Relaxed surfaces of RuTaO4 (I41md)

Miller indices refer to the conventional cell with roughly a = 6.8 Å, c = 5.9 Å. A slab's termination, or an adsorbate's site, needn't be the most stable one. Unless it was free, the lattice is the bulk crystal's, which may come from another functional.

A (211) slab (32 O, 8 Ru and 8 Ta atoms, net moment 7.8 μB), relaxed in r2SCAN with the first 18 atoms held:
48
Lattice="5.6146 0 0 -0.9851 8.9109 0 0 0 25.5276" pbc="T T F"
Ta 2.879 3.946 10.921
O 4.422 4.985 11.449
O 2.435 0.359 11.557
Ta 1.615 7.344 11.593
O 1.636 5.309 11.748
O 5.242 0.566 11.882
Ru 1.268 1.737 12.325
O 2.9 2.943 12.698
O -0.002 7.192 12.83
Ru 0.003 5.135 12.998
O 0.071 3.076 13.119
O 2.806 7.443 13.224
Ta 4.422 8.627 13.611
O 1.335 0.754 14.138
O 3.978 5.039 14.247
Ta 4.143 3.114 14.283
O 4.164 1.079 14.437
O 1.171 5.246 14.572
O 1.257 6.886 7.141
O 1.166 3.003 7.524
Ru 1.304 5.023 7.723
O 4.257 6.962 8.015
Ta 0.268 7.977 8.321
O -0.054 0.668 8.7
O -0.31 4.51 8.742
O 2.676 0.205 8.847
Ta 0.159 2.558 9.014
O 2.542 4.857 9.166
Ru 4.246 5.897 9.627
O 3.985 2.532 9.972
O 0.309 7.089 10.025
Ru 4.002 0.454 10.23
O 3.124 7.318 10.441
O 1.276 2.715 10.508
Ru 2.756 6.388 14.971
O 2.501 2.977 15.421
O 4.386 7.605 15.404
Ru 2.57 1 15.731
O -0.33 3.133 15.911
O 1.598 7.824 15.877
Ta 1.39 4.329 16.473
O 2.864 5.415 16.75
Ta 0.016 7.505 16.818
O 3.928 0.993 17.031
Ru 0.027 1.651 17.262
O 0.212 5.742 17.33
O 1.337 2.99 17.814
O -0.35 8.825 18.074

A (101) slab (48 O, 12 Ru and 12 Ta atoms, net moment 12 μB), relaxed in r2SCAN with the first 26 atoms held:
72
Lattice="5.6146 0 0 -2.5282 10.7967 0 0 0 28.2199" pbc="T T F"
Ru 4.075 3.073 11.89
Ru 0.003 8.472 11.89
O 1.357 1.023 12.722
O 2.9 6.422 12.722
O 4.142 1.348 13.021
O 2.435 3.612 13.021
Ru 1.268 5.19 13
O 0.071 6.747 13.021
O -1.636 9.011 13.021
Ru 2.811 10.589 13
O -0.372 3.954 13.2
O 1.171 9.352 13.2
Ta 2.6 1.961 14.012
Ta -1.471 7.359 14.012
Ta -0.207 4.078 15.122
O 1.335 5.241 15.062
Ta 1.336 9.476 15.122
O 2.878 10.64 15.062
O 2.621 0.274 15.159
O 0.983 2.445 15.159
O 4.164 5.672 15.159
O 2.526 7.843 15.159
O 3.791 2.859 15.377
O -0.281 8.257 15.377
Ru 0.988 0.746 16.33
Ru 2.532 6.144 16.33
Ru -0.002 0.031 7.719
O 0.396 8.856 8.246
O 4.427 3.349 8.345
O 3.934 0.59 8.543
O 3.223 9.046 8.511
Ru 2.898 2.245 8.613
O 1.611 3.664 8.582
O -0.034 6.025 8.592
Ru -1.048 7.608 8.675
O 1.275 0.939 8.802
O 2.94 6.432 8.834
Ta 0.055 4.303 9.381
Ta 1.534 9.605 9.526
O 2.887 2.146 10.62
O -1.214 7.57 10.626
Ta 1.236 1.021 10.743
O 0.091 2.62 10.726
O 4.078 4.737 10.728
Ta 2.784 6.246 10.652
O 1.62 7.998 10.708
O 0.018 10.178 10.723
O 1.219 5.159 10.942
O 2.817 10.581 10.928
O -0.188 4.137 17.217
O 1.401 9.489 17.189
Ru -0.198 8.258 17.433
O 4.977 1.285 17.489
Ru 3.779 2.914 17.456
O 2.541 4.487 17.506
O 0.948 6.638 17.494
O -1.448 9.824 17.467
O 2.181 1.658 17.582
O 3.739 7.054 17.605
Ta 2.73 10.52 18.59
Ta 0.925 4.943 18.654
Ta 2.335 1.874 19.418
O -0.146 8.34 19.414
O 3.901 2.933 19.461
Ta 3.773 6.994 19.45
O 1.195 3.38 19.715
O -0.486 5.703 19.747
O 0.87 0.538 19.788
O 2.273 6.001 19.803
O 3.643 0.352 19.864
O 2.936 8.745 19.934
Ru 1.118 9.29 20.308

A (111) slab (48 O, 12 Ru and 12 Ta atoms, net moment 10 μB), relaxed in r2SCAN with the first 27 atoms held:
72
Lattice="8.9652 0 0 3.8657 8.089 0 0 0 25.5052" pbc="T T F"
O 8.614 3.741 10.596
O 5.949 7.762 10.633
O 6.123 4.997 11.161
O 8.602 0.956 11.261
Ta 11.605 7.316 11.311
Ru 5.104 3.218 11.393
O 10.605 5.549 11.524
O 4.119 1.412 11.56
O 1.699 2.761 12.089
Ta 6.156 6.707 12.239
O 8.088 6.74 12.189
Ru 8.62 2.608 12.321
O 6.566 2.499 12.488
O 4.131 6.567 12.452
O 10.605 7.823 13.017
O 4.119 3.782 13.117
Ta 3.256 2.053 13.167
Ru 9.586 6.044 13.249
O 2.257 0.286 13.38
O 8.602 4.238 13.416
O 6.182 5.587 13.945
O 8.705 1.477 14.045
Ta 6.773 1.444 14.095
Ru 4.137 5.434 14.177
O 4.748 1.304 14.308
O 11.049 5.325 14.344
O 2.257 2.56 14.873
O 3.096 3.379 7.23
O 9.734 7.773 7.193
O 1.567 0.361 7.504
O 8.006 4.349 7.793
Ru 9.076 6.026 7.814
Ta 2.617 1.757 8.024
O 5.361 4.939 8.426
O 8.002 0.995 8.455
Ru 3.447 4.906 8.598
Ta 6.221 0.841 8.656
O 4.131 0.997 8.809
O 10.382 5.04 8.804
Ta 6.914 4.435 9.31
O 1.493 2.195 9.442
O 7.894 6.238 9.376
Ru 0.572 0.366 9.519
O 6.14 2.632 9.6
O 3.495 6.6 9.693
O 3.557 3.85 10.319
O 10.018 7.914 10.258
Ta 10.523 3.971 10.447
Ru 7.961 7.835 10.481
Ta 7.749 4.936 14.954
O 8.608 6.645 15.009
Ru 1.226 0.838 15.084
O 6.768 3.122 15.211
O 4.187 7.075 15.292
O 6.823 0.383 15.906
O 4.235 4.29 15.908
Ta 2.329 4.241 16.049
O 2.721 0.121 16.149
Ru 4.737 0.287 16.114
O 9.18 4.221 16.172
O 6.666 5.296 16.684
O 9.211 1.336 16.792
Ta 12.208 7.567 16.799
Ru 5.702 3.341 16.929
O 4.747 1.826 17.143
O 11.288 5.984 17.074
Ta 6.493 6.964 17.517
O 2.03 3.249 17.616
Ru 9.042 3.001 17.689
O 7.237 2.952 17.932
O 4.695 7.213 18.152
O 8.116 7.369 18.187

A (101) slab (24 O, 6 Ru and 6 Ta atoms, net moment 8 μB), relaxed in r2SCAN with the first 12 atoms held:
36
Lattice="5.6146 0 0 -1.5432 5.3983 0 0 0 27.2665" pbc="T T F"
Ru 1.54 3.073 11.89
O 4.258 1.023 12.722
O 1.472 1.348 13.021
O 3.18 3.612 13.021
Ru -1.268 5.19 13
O 0.372 3.954 13.2
Ta 3.015 1.961 14.012
Ta 0.207 4.078 15.122
O -1.335 5.241 15.062
O 2.994 0.274 15.159
O 4.631 2.445 15.159
O 1.824 2.859 15.377
Ru 5.546 0.052 7.732
Ru 2.7 2.198 8.346
O 1.135 3.378 8.297
O 1.669 0.563 8.433
O 3.988 3.639 8.433
O 4.287 1.001 8.749
Ta -0.007 4.24 9.486
O 2.772 2.144 10.672
O -0.095 2.606 10.701
O 1.54 4.774 10.701
Ta 4.295 0.995 10.753
O -1.26 5.185 10.92
Ru 4.661 0.72 16.304
O 0.19 4.092 17.178
O 0.609 1.222 17.448
Ru 1.792 2.883 17.444
O 3.064 4.477 17.448
O 3.431 1.647 17.542
Ta -0.964 4.962 18.8
Ta 3.383 1.683 19.391
O 1.813 2.867 19.375
O 2.107 0.231 19.677
O 4.429 3.309 19.677
O 4.899 0.54 19.809

A (312) slab (48 O, 12 Ru and 12 Ta atoms, net moment 10 μB), relaxed in r2SCAN with the first 26 atoms held:
72
Lattice="5.6146 0 0 0.5581 13.855 0 0 0 24.6324" pbc="T T F"
O 4.701 13.349 10.263
O 5.613 8.588 10.91
O 2.435 1.638 10.988
O 2.806 8.911 11.248
O 5.242 1.904 11.267
Ta 4.422 10.148 11.398
Ta 3.158 13.611 11.398
Ru 1.268 3.14 11.474
Ru 5.618 6.604 11.474
O 2.9 4.395 11.606
O 5.965 11.269 11.714
O 3.179 11.645 11.944
O 5.686 4.607 11.993
O 1.541 13.702 12.64
O 3.978 6.752 12.718
O 3.791 0.17 12.978
O 1.171 7.018 12.997
Ta 5.407 1.406 13.127
Ta 4.143 4.87 13.127
Ru 2.811 8.253 13.204
Ru 1.547 11.717 13.204
O 4.443 9.509 13.336
O 1.335 2.527 13.444
O 4.164 2.904 13.674
O 1.614 9.721 13.722
O 2.526 4.961 14.37
O 5.406 4.964 7.276
O 2.821 12.156 7.357
O 0.162 1.621 7.776
O 2.764 5.553 7.811
Ru 4.449 6.711 8.04
O 5.804 12.758 7.957
Ta 1.884 13.64 7.986
Ru 3.049 10.316 8.072
O 0.417 7.855 8.234
O 2.766 0.988 8.299
Ta 5.568 3.449 8.265
O 3.246 8.262 8.492
O 1.369 10.394 9.141
O 3.958 3.437 9.206
O 1.277 3.835 9.537
Ta 1.588 8.497 9.537
O 4.237 10.709 9.504
Ta 2.822 5.196 9.628
Ru 4.004 1.434 9.689
Ru 5.88 11.892 9.716
O 1.883 13.172 9.861
O 4.484 6.111 9.96
O 1.649 6.557 10.268
O 5.492 11.825 14.372
O 5.305 5.251 14.712
O 2.708 12.177 14.717
Ta 1.348 6.452 14.94
Ru 4.38 13.295 14.91
Ru 2.597 3.001 15.016
Ta 5.782 9.998 14.982
O 5.441 0.677 15.067
O 2.839 7.688 15.179
O 2.661 0.999 15.445
O 5.739 8.039 15.436
O 4.089 10.058 16.235
Ta 1.088 0.991 16.396
O 3.751 3.48 16.375
O 1.313 10.527 16.419
Ta 2.969 11.663 16.481
O 0.931 2.881 16.561
Ru 5.164 4.628 16.644
Ru 4.111 7.881 16.578
O 1.196 5.727 16.666
O 4.489 12.744 16.855
O 4.236 6.164 17.181
O 1.903 13.254 17.35
